Relaxed crystal structures

Hf5NiSn3 (P63/mcm), relaxed in LDA:
{"group": "P6_3/mcm", "cell": {"a": 8.406, "c": 5.668}, "sites": [["Hf", "4d", "1/3", "2/3", 0], ["Hf", "6g", 0.2532, 0, 0.25], ["Ni", "2b", 0, 0, 0], ["Sn", "6g", 0.6078, 0, 0.25]]}

Lu3Ni2Ga4 (P-6), relaxed in r2SCAN:
{"group": "P-6", "cell": {"a": 6.997, "c": 3.688}, "sites": [["Lu", "3j", 0.017, 0.415, 0], ["Ni", "1a", 0, 0, 0], ["Ni", "1d", "1/3", "2/3", 0.5], ["Ga", "1f", "2/3", "1/3", 0.5], ["Ga", "3k", 0.008, 0.7573, 0.5]]}

Lu3Ni2Ga4 (Pnma), relaxed in r2SCAN:
{"group": "Pnma", "cell": {"a": 6.744, "b": 4.23, "c": 22.14}, "sites": [["Lu", "4c", 0.0035, 0.25, 0.2331], ["Lu", "4c", 0.0167, 0.25, 0.5653], ["Lu", "4c", 0.0026, 0.25, 0.9076], ["Ga", "4c", 0.1942, 0.25, 0.027], ["Ga", "4c", 0.1865, 0.25, 0.3664], ["Ga", "4c", 0.1963, 0.25, 0.6898], ["Ni", "4c", 0.2821, 0.25, 0.1364], ["Ni", "4c", 0.291, 0.25, 0.4712], ["Ga", "4c", 0.2946, 0.25, 0.8034]]}
